Relaxed crystal structures

BaNiC (I4/mmm), relaxed in r2SCAN:
{"group": "I4/mmm", "cell": {"a": 5.868, "c": 7.376}, "sites": [["Ba", "4c", 0, 0.5, 0], ["Ni", "4e", 0, 0, 0.1664], ["C", "4e", 0, 0, 0.4127]]}

BaNiC (I4/mmm), relaxed in r2SCAN:
{"group": "I4/mmm", "cell": {"a": 9.464, "c": 5.733}, "sites": [["Ba", "8j", 0.2105, 0.5, 0], ["Ni", "8h", 0.1242, 0.1242, 0], ["C", "8i", 0.271, 0, 0]]}

BaNiC (P21/m), relaxed in r2SCAN:
{"group": "P2_1/m", "cell": {"a": 7.066, "b": 4.186, "c": 9.899, "beta": 98.37}, "sites": [["Ba", "2e", 0.6949, 0.25, 0.1622], ["Ba", "2e", 0.2523, 0.25, 0.3851], ["Ni", "2e", 0.0741, 0.25, 0.0357], ["Ni", "2e", 0.205, 0.75, 0.1178], ["C", "2e", 0.4173, 0.75, 0.2393], ["C", "2e", 0.5483, 0.75, 0.3435]]}

BaNiC (C2/m), relaxed in r2SCAN:
{"group": "C2/m", "cell": {"a": 13.363, "b": 4.058, "c": 4.418, "beta": 99.27}, "sites": [["Ba", "4i", 0.3794, 0, 0.5728], ["Ni", "4i", 0.1875, 0, 0.9732], ["C", "4i", 0.0447, 0, 0.9607]]}

BaNiC (P21/m), relaxed in r2SCAN:
{"group": "P2_1/m", "cell": {"a": 6.101, "b": 4.938, "c": 8.382, "beta": 85.35}, "sites": [["Ba", "2e", 0.6288, 0.25, 0.1359], ["Ba", "2e", 0.7784, 0.75, 0.4786], ["Ni", "2e", 0.086, 0.25, -0.0165], ["Ni", "2e", 0.1548, 0.75, 0.2258], ["C", "4f", 0.1353, 0.115, 0.1988]]}

CaNiC (P21/m), no spin, relaxed in r2SCAN:
{"group": "P2_1/m", "cell": {"a": 5.231, "b": 4.627, "c": 7.325, "beta": 88}, "sites": [["Ca", "2e", 0.6043, 0.25, 0.1487], ["Ca", "2e", 0.7724, 0.75, 0.4678], ["Ni", "2e", 0.0582, 0.25, -0.0605], ["Ni", "2e", 0.2599, 0.75, 0.2733], ["C", "4f", 0.1148, 0.0987, 0.1949]]}

BaNiC (P-3m1), relaxed in r2SCAN:
{"group": "P-3m1", "cell": {"a": 5.011, "c": 22.208}, "sites": [["Ni", "3e", 0.5, 0, 0], ["Ni", "2c", 0, 0, 0.0516], ["Ni", "2c", 0, 0, 0.2766], ["Ni", "1b", 0, 0, 0.5], ["C", "2c", 0, 0, 0.1357], ["C", "2c", 0, 0, 0.1944], ["C", "2c", 0, 0, 0.359], ["C", "2c", 0, 0, 0.4178], ["Ba", "2d", "1/3", "2/3", 0.1118], ["Ba", "2d", "2/3", "1/3", 0.2046], ["Ba", "2d", "1/3", "2/3", 0.3386], ["Ba", "2d", "2/3", "1/3", 0.4356]]}

BaNiC (P3), relaxed in r2SCAN:
{"group": "P3", "cell": {"a": 9.229, "c": 17.194}, "sites": [["Ni", "3d", 0.2484, 0.0004, -0.0227], ["Ni", "3d", 0.7457, 0.001, 0.9674], ["Ni", "3d", 0.5003, 0.0006, 0.005], ["Ni", "3d", 0.2499, 0.4968, 0.0049], ["Ni", "3d", 0.4961, 0.2503, 1.0105], ["Ni", "1b", "1/3", "2/3", 0.5016], ["Ni", "1c", "2/3", "1/3", 0.3241], ["Ni", "1c", "2/3", "1/3", 0.6816], ["C", "3d", 0.2941, 0.4521, 0.5003], ["C", "3d", 0.2667, 0.3002, 0.4972], ["C", "3d", 0.7045, 0.5495, 0.3269], ["C", "3d", 0.7283, 0.6987, 0.3328], ["C", "3d", 0.697, 0.5468, 0.6874], ["C", "3d", 0.7273, 0.6976, 0.6951], ["Ba", "3d", 0.6677, 0.6028, 0.5081], ["Ba", "3d", 0.3374, 0.3993, 0.3387], ["Ba", "3d", 0.3084, 0.3638, 0.661], ["Ba", "3d", 0.5876, 0.5634, 0.1567], ["Ba", "3d", 0.5462, 0.5319, 0.8476], ["Ba", "1a", 0, 0, 0.4114], ["Ba", "1a", 0, 0, 0.8335], ["Ba", "1a", 0, 0, 0.0855]]}

BaNiC (P-3m1), relaxed in r2SCAN:
{"group": "P-3m1", "cell": {"a": 5.08, "c": 72.005}, "sites": [["Ni", "1a", 0, 0, 0], ["Ni", "3e", 0.5, 0, 0], ["Ni", "2d", "1/3", "2/3", 0.0277], ["Ni", "6i", 0.8354, 0.1646, 0.027], ["Ni", "2c", 0, 0, 0.0543], ["Ni", "2c", 0, 0, 0.1226], ["Ni", "2c", 0, 0, 0.1911], ["Ni", "2c", 0, 0, 0.2598], ["Ni", "2c", 0, 0, 0.3284], ["Ni", "2c", 0, 0, 0.397], ["Ni", "2c", 0, 0, 0.4657], ["C", "2c", 0, 0, 0.0795], ["C", "2c", 0, 0, 0.0976], ["C", "2c", 0, 0, 0.1479], ["C", "2c", 0, 0, 0.1661], ["C", "2c", 0, 0, 0.2164], ["C", "2c", 0, 0, 0.2346], ["C", "2c", 0, 0, 0.285], ["C", "2c", 0, 0, 0.3032], ["C", "2c", 0, 0, 0.3536], ["C", "2c", 0, 0, 0.3718], ["C", "2c", 0, 0, 0.4223], ["C", "2c", 0, 0, 0.4404], ["C", "2c", 0, 0, 0.4909], ["Ba", "2d", "2/3", "1/3", 0.0633], ["Ba", "2d", "2/3", "1/3", 0.1376], ["Ba", "2d", "2/3", "1/3", 0.209], ["Ba", "2d", "2/3", "1/3", 0.2783], ["Ba", "2d", "2/3", "1/3", 0.3475], ["Ba", "2d", "2/3", "1/3", 0.4165], ["Ba", "2d", "2/3", "1/3", 0.4853], ["Ba", "2d", "1/3", "2/3", 0.0958], ["Ba", "2d", "1/3", "2/3", 0.1685], ["Ba", "2d", "1/3", "2/3", 0.2388], ["Ba", "2d", "1/3", "2/3", 0.3081], ["Ba", "2d", "1/3", "2/3", 0.3771], ["Ba", "2d", "1/3", "2/3", 0.4459]]}

BaNiC (R-3m), relaxed in r2SCAN:
{"group": "R-3m", "cell": {"a": 5.099, "c": 177.585}, "sites": [["Ni", "3a", 0, 0, 0], ["Ni", "9e", 0.5, 0, 0], ["Ni", "18h", 0.8354, 0.1646, 0.0106], ["Ni", "6c", 0, 0, 0.3466], ["Ni", "6c", 0, 0, 0.3747], ["Ni", "6c", 0, 0, 0.4026], ["Ni", "6c", 0, 0, 0.4304], ["Ni", "6c", 0, 0, 0.4583], ["Ni", "6c", 0, 0, 0.4861], ["C", "6c", 0, 0, 0.357], ["C", "6c", 0, 0, 0.3643], ["C", "6c", 0, 0, 0.385], ["C", "6c", 0, 0, 0.3923], ["C", "6c", 0, 0, 0.4128], ["C", "6c", 0, 0, 0.4202], ["C", "6c", 0, 0, 0.4407], ["C", "6c", 0, 0, 0.448], ["C", "6c", 0, 0, 0.4685], ["C", "6c", 0, 0, 0.4759], ["C", "6c", 0, 0, 0.4963], ["Ba", "6c", 0, 0, 0.6912], ["Ba", "6c", 0, 0, 0.7176], ["Ba", "6c", 0, 0, 0.7446], ["Ba", "6c", 0, 0, 0.7721], ["Ba", "6c", 0, 0, 0.7997], ["Ba", "6c", 0, 0, 0.8274], ["Ba", "6c", 0, 0, 0.035], ["Ba", "6c", 0, 0, 0.0624], ["Ba", "6c", 0, 0, 0.0896], ["Ba", "6c", 0, 0, 0.1173], ["Ba", "6c", 0, 0, 0.1449]]}

BaNiC (P4322), relaxed in r2SCAN:
{"group": "P4_322", "cell": {"a": 11.895, "c": 5.943}, "sites": [["Ba", "4a", 0, 0.3906, 0], ["Ba", "4c", 0.1585, 0.1585, 0.625], ["Ba", "4c", 0.6559, 0.6559, 0.625], ["Ni", "4c", 0.4092, 0.4092, 0.625], ["Ni", "8d", 0.1941, 0.4167, 0.6042], ["C", "4b", 0.5, 0.6991, 0], ["C", "8d", 0.0543, 0.3721, 0.514]]}
